Relaxed surfaces of CuVO3 (R-3)

Miller indices refer to the conventional cell with roughly a = 5.0 Å, c = 14.1 Å. A slab's termination, or an adsorbate's site, needn't be the most stable one. Unless it was free, the lattice is the bulk crystal's, which may come from another functional.

A (0001) slab with CO added as an adsorbate (1 C, 4 Cu, 13 O and 4 V atoms), relaxed in r2SCAN+U with the first 6 atoms held:
22
Lattice="4.9318 0 0 -2.4659 4.2711 0 0 0 23.2188" pbc="T T F"
Cu -0.001 0.038 6.533
O 1.839 0.062 6.939
O -0.931 1.615 6.955
O 1.583 2.703 6.961
V 0.008 2.889 7.71
V 2.462 1.444 8.291
O 0.88 1.595 9.083
O -1.529 2.744 9.08
O 0.669 4.266 9.088
Cu 0.005 0.007 10.01
Cu -0.015 2.833 10.728
O 1.519 0.11 11.626
O 4.037 1.234 11.614
O 1.804 2.843 11.61
V 2.462 1.403 12.41
V 2.457 4.238 13.015
O 3.336 0.08 13.72
O 0.871 1.289 13.723
O 3.151 2.812 13.735
Cu -0.011 2.814 14.688
C 0 2.845 16.468
O 0.006 2.865 17.605

A (0001) slab with H2O added as an adsorbate (4 Cu, 2 H, 13 O and 4 V atoms), relaxed in r2SCAN+U with the first 6 atoms held:
23
Lattice="4.9318 0 0 -2.4659 4.2711 0 0 0 23.2188" pbc="T T F"
Cu -0.001 0.038 6.533
O 1.839 0.062 6.939
O -0.931 1.615 6.955
O 1.583 2.703 6.961
V 0.008 2.889 7.71
V 2.462 1.444 8.291
O 0.879 1.597 9.084
O -1.529 2.744 9.081
O 0.669 4.267 9.089
Cu -0.001 0.006 10
Cu -0.021 2.825 10.72
O 1.497 0.09 11.623
O 4.014 1.239 11.625
O 1.775 2.834 11.641
V 2.432 1.373 12.432
V 2.408 4.234 12.982
O 3.297 0.121 13.735
O 0.86 1.233 13.729
O 3.061 2.791 13.835
Cu -0.107 2.793 14.498
H 2.063 2.62 15.369
O 1.325 2.741 16.011
H 1.448 3.637 16.344

A (0001) slab (4 Cu, 12 O and 4 V atoms), relaxed in r2SCAN+U with the first 6 atoms held:
20
Lattice="4.9318 0 0 -2.4659 4.2711 0 0 0 23.2188" pbc="T T F"
Cu -0.001 0.038 6.533
O 1.839 0.062 6.939
O -0.931 1.615 6.955
O 1.583 2.703 6.961
V 0.008 2.889 7.71
V 2.462 1.444 8.291
O 0.88 1.596 9.085
O -1.528 2.744 9.083
O 0.671 4.268 9.087
Cu 0.001 0.008 10.008
Cu -0.024 2.817 10.71
O 1.506 0.08 11.634
O 4.029 1.227 11.635
O 1.771 2.828 11.63
V 2.444 1.38 12.428
V 2.431 4.205 13.008
O 3.324 0.119 13.759
O 0.908 1.207 13.761
O 3.067 2.761 13.78
Cu -0.024 2.784 14.186
